Relaxed structures: I4/m Nb4N5(100) on Pnnm CuSe2(101)

4 cells of Nb4N5(100) on 3 of CuSe2(101), with [001] along [1-1-1]; the film is strained by +2.9% and −3.9% in the plane and +0.8% along its normal. The learned potential PET-MAD placed the film on the substrate, for up to three pairs of terminations. DFT then relaxed up to 6 Å on each side of the interface, with the rest of the substrate held and the rest of the film rigid, and the same atoms of each slab alone.

The strained slab of I4/m Nb4N5(100) alone (80 N and 64 Nb atoms), relaxed in r2SCAN+rVV10:
144
Lattice="6.1953 6.2471 0 -12.3906 6.2471 0 0 0 26.88" pbc="T T F"
N 0.099 7.176 6.949
N -2.995 4.058 6.951
N -10.742 5.615 6.95
N -7.642 8.742 6.95
N -7.795 5.782 7.44
N 3.048 7.342 7.429
N -0.053 4.224 7.468
N -4.699 8.908 7.457
Nb -1.72 2.74 7.576
Nb 1.413 5.898 7.577
Nb -6.357 7.435 7.577
Nb -3.243 10.574 7.577
N -0.307 1.361 8.082
N 2.791 4.485 8.083
N -4.954 6.046 8.083
N -1.855 9.171 8.081
Nb 1.222 2.933 8.388
Nb -6.515 4.49 8.39
Nb 4.328 6.049 8.391
Nb -3.422 7.615 8.389
Nb -3.575 4.654 8.587
Nb -11.32 6.215 8.586
Nb -0.48 7.776 8.585
Nb -8.223 9.339 8.586
N -5.088 3.05 8.868
N -1.992 6.176 8.869
N -9.736 7.737 8.866
N -6.636 10.859 8.871
N -2.157 3.223 9.497
Nb -0.605 4.78 9.52
Nb -8.345 6.338 9.515
N 0.938 6.345 9.496
N -6.804 7.908 9.497
Nb 2.499 7.899 9.512
Nb -5.249 9.464 9.518
N -3.707 11.031 9.497
N 0.799 3.369 10.226
N -6.943 4.93 10.23
N 3.898 6.491 10.23
N -3.848 8.053 10.227
N -3.95 5.021 10.86
N -11.695 6.584 10.858
N -0.854 8.146 10.857
N -8.597 9.707 10.859
Nb -5.556 3.512 10.998
Nb -2.454 6.639 10.998
Nb -10.201 8.199 10.998
Nb -7.102 11.323 10.998
N -4.148 2.123 11.611
N -1.053 5.25 11.623
N -8.796 6.81 11.615
N -5.698 9.934 11.62
Nb -2.536 3.627 11.678
Nb 0.553 6.742 11.679
Nb -7.185 8.309 11.678
Nb -4.09 11.431 11.679
Nb 0.348 3.819 12.229
Nb -7.395 5.382 12.228
Nb 3.447 6.944 12.227
Nb -4.299 8.505 12.229
N -1.147 2.211 12.356
N 1.95 5.334 12.356
N -5.794 6.896 12.356
N -2.696 10.02 12.356
Nb 0.292 0.768 12.916
Nb 3.389 3.891 12.916
Nb -4.355 5.453 12.916
Nb -1.257 8.577 12.916
N 1.782 2.377 13.066
N -5.962 3.939 13.066
N 4.879 5.501 13.066
N -2.865 7.062 13.066
N -3.026 4.096 13.678
N -10.77 5.658 13.678
N 0.072 7.219 13.678
N -7.672 8.781 13.678
N -0.081 4.249 14.289
N -7.825 5.811 14.289
N 3.017 7.373 14.289
N -4.727 8.935 14.289
Nb -1.689 2.739 14.433
Nb 1.409 5.863 14.433
Nb -6.335 7.425 14.433
Nb -3.238 10.548 14.433
N -0.226 1.275 14.984
N 2.871 4.399 14.984
N -4.873 5.96 14.984
N -1.775 9.084 14.984
Nb 1.35 2.813 15.121
Nb -6.394 4.375 15.121
Nb 4.448 5.936 15.121
Nb -3.296 7.498 15.121
N -4.993 2.951 15.729
Nb -3.482 4.551 15.721
Nb -11.226 6.113 15.721
N -1.895 6.074 15.729
N -9.639 7.636 15.729
Nb -0.385 7.675 15.721
Nb -8.129 9.237 15.721
N -6.542 10.76 15.729
Nb -0.488 4.66 16.362
Nb -8.232 6.222 16.362
Nb 2.61 7.784 16.362
Nb -5.135 9.345 16.362
N -2.015 3.072 16.491
N 1.082 6.195 16.491
N -6.662 7.757 16.491
N -3.564 10.88 16.491
N 0.911 3.251 17.143
N -6.833 4.813 17.143
N 4.009 6.375 17.143
N -3.735 7.937 17.143
N -3.93 5.014 17.832
N -11.674 6.576 17.832
N -0.832 8.137 17.832
N -8.577 9.699 17.832
Nb -5.416 3.393 17.854
Nb -2.318 6.517 17.854
Nb -10.063 8.079 17.854
Nb -6.965 11.202 17.854
Nb -2.421 3.473 18.364
Nb 0.677 6.596 18.364
Nb -7.067 8.158 18.364
Nb -3.969 11.281 18.364
N -0.939 5.102 18.559
N -8.683 6.663 18.559
N 2.158 8.225 18.559
N -5.586 9.787 18.559
Nb 0.491 3.672 18.987
Nb -7.253 5.234 18.987
Nb 3.588 6.796 18.987
Nb -4.156 8.358 18.987
N -1.115 2.159 19.316
N 1.983 5.283 19.316
N -5.761 6.845 19.316
N -2.663 9.968 19.316
Nb 0.242 0.808 19.708
Nb 3.34 3.931 19.708
Nb -4.404 5.493 19.708
Nb -1.307 8.617 19.708
N 1.817 2.336 19.94
N -5.927 3.898 19.94
N 4.915 5.46 19.94
N -2.829 7.021 19.94
